Relaxed structures from a DFT study of a free-standing (100) film of 6 cation layers cut from non-polar orthorhombic (Pbcn) Hf0.5Zr0.5O2; indexed on a 4.9 × 5.7 × 5.2 Å cell, Hf and Zr in alternate planes, in-plane lattice relaxed, with areas as cut, bare

They can include metastable forms, forms that only their symmetry keeps from distorting, and reference structures, such as a clean host or a free molecule. Many lattices were held, and may come from another functional. Learned potentials proposed many of the starting structures, and made any amorphous part.

A film (6 Hf, 24 O and 6 Zr atoms), relaxed in r2SCAN+rVV10 with the lattice free:
36
Lattice="5.3675 0.0044 0 0.0048 5.786 0 0 0 28.2" pbc="T T F"
O 0.404 0.499 7.005
O 3.068 5.274 7.021
Zr 4.182 0.782 8.037
Hf 1.499 5.031 8.129
O 4.973 5.135 9.213
O 2.275 0.643 9.262
O 2.257 3.491 9.331
O 4.957 2.278 9.354
Hf 1.29 1.959 10.492
Zr 3.983 3.85 10.479
O 3.067 2.249 11.569
O 0.405 3.537 11.581
O 0.406 0.648 11.805
O 3.078 5.124 11.82
Zr 4.002 0.994 12.895
Hf 1.324 4.819 12.897
O 2.228 0.636 13.991
O 4.935 5.139 13.977
O 4.933 2.246 14.224
O 2.23 3.529 14.21
Hf 1.322 1.927 15.303
Zr 4.004 3.887 15.306
O 3.076 2.232 16.38
O 0.409 3.541 16.396
O 0.403 0.644 16.619
O 3.07 5.143 16.631
Zr 3.981 0.957 17.721
Hf 1.293 4.853 17.709
O 4.961 5.172 18.846
O 2.255 0.598 18.87
O 2.279 3.536 18.937
O 4.972 2.242 18.988
Hf 1.498 2.139 20.072
Zr 4.185 3.676 20.163
O 3.066 2.384 21.18
O 0.409 3.395 21.195
